Relaxed point defects in MoScO4 (C2/m)

Each is one defect in a periodic cell, named by the atoms that it adds and removes. Nearby atoms may have rearranged, and its site needn't be the most stable one. Unless it was free, the lattice is the bulk crystal's, which may come from another functional.

One O vacancy (Mo16O63Sc16), relaxed in r2SCAN:
95
Lattice="0.4968 -6.0102 -9.5608 -0.4968 -6.0102 9.5608 -9.5791 6.0102 -0.0045" pbc="T T T"
O -0.527 -6.01 -8.52
O -2.917 -4.458 -8.22
O -7.698 -1.414 -8.245
Sc -6.857 0 -7.006
O -5.819 -1.549 -6.194
O -1.078 -4.554 -6.113
O -3.477 -3.018 -5.779
O -8.336 0 -5.744
Mo -4.546 -4.346 -4.772
Mo -4.533 -1.67 -4.777
Mo 0.198 -7.374 -4.739
Mo 0.198 -4.647 -4.739
O -0.607 -9.026 -3.9
O -5.403 -6.01 -3.864
O -0.607 -2.994 -3.9
O -5.426 0 -3.937
O -5.616 -2.998 -3.779
O -0.869 -6.01 -3.735
O -3.237 -7.583 -3.411
O -8.004 -4.573 -3.438
O -3.237 -4.437 -3.411
O -3.217 -1.57 -3.448
O -8.045 -1.444 -3.432
O -8.045 1.444 -3.432
Sc -2.015 -9.005 -2.496
Sc -2.015 -3.016 -2.496
Sc -6.841 0 -2.475
Sc -6.837 -6.01 -2.43
Sc -7.275 -2.997 -2.285
Sc -2.472 0 -2.332
Sc -7.275 2.997 -2.285
Sc -2.559 -6.01 -2.247
O -6.11 -1.563 -1.412
O -6.11 1.563 -1.412
O -1.351 -7.45 -1.322
O -1.351 -4.57 -1.322
O -1.307 -1.432 -1.349
O -6.179 -4.472 -1.222
O -3.657 -2.936 -1.085
O -8.542 0 -1.015
O -8.741 -2.994 -0.89
O -3.906 0 -0.928
O -8.741 2.994 -0.89
O -3.998 -6.01 -0.828
Mo -4.692 -7.897 -0.106
Mo -4.692 -4.124 -0.106
Mo -0.008 -10.679 -0.002
Mo -0.011 -7.344 0.011
Mo -0.011 -4.676 0.011
Mo -4.79 -1.606 -0.004
Mo -0.008 -1.342 -0.002
Mo -4.79 1.606 -0.004
O -0.858 -9.029 0.904
O -0.858 -2.992 0.904
O -5.668 0 0.895
O -1.09 -6.01 1.014
O -5.84 -2.92 0.989
O -5.84 2.92 0.989
O -8.195 -4.596 1.316
O -3.414 -1.552 1.341
O -8.272 -1.431 1.344
O -8.272 1.431 1.344
O -3.623 -7.539 1.411
O -3.623 -4.481 1.411
Sc -2.339 -9.015 2.3
Sc -2.339 -3.006 2.3
Sc -7.094 0 2.32
Sc -7.495 -3.002 2.436
Sc -7.495 3.002 2.436
Sc -2.743 -6.01 2.489
Sc -2.746 0 2.473
O -1.553 -7.453 3.43
O -1.553 -4.567 3.43
O -6.316 -4.461 3.366
O -6.357 -1.567 3.439
O -1.575 -1.457 3.448
O -6.357 1.567 3.439
O -8.74 0 3.747
O -3.973 -2.992 3.781
O -4.157 -6.01 3.921
O -8.949 -3.013 3.884
O -4.186 0 3.906
O -8.949 3.013 3.884
Mo -5.03 -4.341 4.784
Mo -5.043 -1.664 4.788
Mo -9.795 -1.334 4.757
Mo -9.795 1.334 4.757
O -1.287 -6.01 5.772
O -6.113 -3.012 5.782
O -3.714 -4.44 6.112
O -8.501 -1.437 6.122
O -1.804 -4.579 8.212
O -6.676 -1.539 8.339
O -4.154 -3.075 8.476
O -9.035 0 8.539
